Relaxed surfaces of IrLa2 (R-3m)

Miller indices refer to the conventional cell with roughly a = 4.1 Å, c = 19.5 Å. A slab's termination, or an adsorbate's site, needn't be the most stable one. Unless it was free, the lattice is the bulk crystal's, which may come from another functional.

A (0001) slab (3 Ir and 6 La atoms, net moment 0.8 μB), relaxed in r2SCAN:
9
Lattice="4.2973 0 0 -2.1486 3.7216 0 0 0 30.941" pbc="T T F"
La 0 0 7.827
Ir 0 2.481 9.247
La 2.149 1.241 10.73
La 0 2.481 14.006
Ir 2.149 1.241 15.47
La 0 0 16.934
La 2.149 1.241 20.211
Ir 0 0 21.694
La 0 2.481 23.114
